Relaxed surfaces of Si3N4 (I-42m)

Miller indices refer to the conventional cell with roughly a = 4.2 Å, c = 8.2 Å. A slab's termination, or an adsorbate's site, needn't be the most stable one. Unless it was free, the lattice is the bulk crystal's, which may come from another functional.

A (110) slab (32 N and 24 Si atoms), relaxed in r2SCAN:
56
Lattice="5.0466 0 0 -1.7752 9.5483 0 0 0 25.4549" pbc="T T F"
N 0.749 4.27 6.732
N 2.385 9.045 6.732
Si -0.307 3.514 7.742
Si 1.328 8.288 7.742
Si 0.028 0.148 7.948
Si 1.664 4.922 7.948
N 0.004 1.859 8.338
N 3.275 4.343 8.338
N 1.639 6.634 8.338
N -0.136 9.117 8.338
N 0.584 4.15 9.389
N 2.22 8.924 9.389
Si 2.438 0.119 9.776
Si 0.783 2.436 9.776
Si 4.073 4.893 9.776
Si 2.418 7.211 9.776
N 2.404 1.844 9.926
N -1.007 6.619 9.926
N -0.065 2.045 11.265
Si 3.309 2.491 11.258
N 3.429 4.218 11.266
N 1.571 6.819 11.265
Si -0.102 7.265 11.258
N 0.018 8.992 11.266
N 2.416 1.853 12.6
N -0.995 6.627 12.6
Si 2.491 0.104 12.728
Si 0.786 2.491 12.727
Si 4.127 4.878 12.728
Si 2.422 7.265 12.727
N 0.711 4.24 12.855
N 2.346 9.014 12.855
Si 5.015 0.104 14.197
N 0.087 1.831 14.189
N 3.277 4.432 14.189
Si 1.604 4.878 14.197
N 1.723 6.605 14.189
N -0.134 9.206 14.189
N 0.699 4.231 15.529
N 2.334 9.006 15.529
Si 2.488 0.049 15.679
Si 0.732 2.506 15.679
Si 4.124 4.823 15.679
Si 2.368 7.28 15.679
N 2.29 1.763 16.066
N -1.121 6.537 16.066
N -0.066 1.956 17.117
N 3.345 4.247 17.117
N 1.57 6.73 17.117
N -0.066 9.021 17.117
Si 3.369 2.535 17.507
Si -0.042 7.309 17.507
Si 1.398 1.126 17.713
Si 3.034 5.901 17.713
N 2.455 1.883 18.723
N -0.956 6.658 18.723

A (110) slab (16 N and 12 Si atoms), relaxed in r2SCAN with the first 14 atoms held:
28
Lattice="5.0466 0 0 -1.6357 4.7742 0 0 0 24.1211" pbc="T T F"
N 2.601 1.747 9.794
Si 2.523 0 9.927
Si -0.818 2.387 9.927
N -0.74 4.134 10.06
Si 0 0 11.394
N -0.121 1.725 11.394
N 1.74 4.329 11.394
N -0.74 4.134 12.727
Si 2.523 0 12.86
Si -0.818 2.387 12.86
N 2.601 1.747 12.994
N 0.034 1.942 14.327
Si 1.705 2.387 14.327
N 1.585 4.112 14.327
N -0.332 3.842 6.384
N 2.578 1.764 7.043
Si -0.796 2.357 6.992
Si 0.923 4.763 6.992
N 0.037 1.914 8.467
Si 1.703 2.389 8.461
N 1.612 4.119 8.467
N 2.609 1.742 15.658
Si -0.793 2.336 15.859
Si 0.944 4.767 15.859
N -0.636 4.06 16.043
Si 4.953 0.067 17.015
N -0.03 1.686 17.216
N 1.806 4.256 17.216
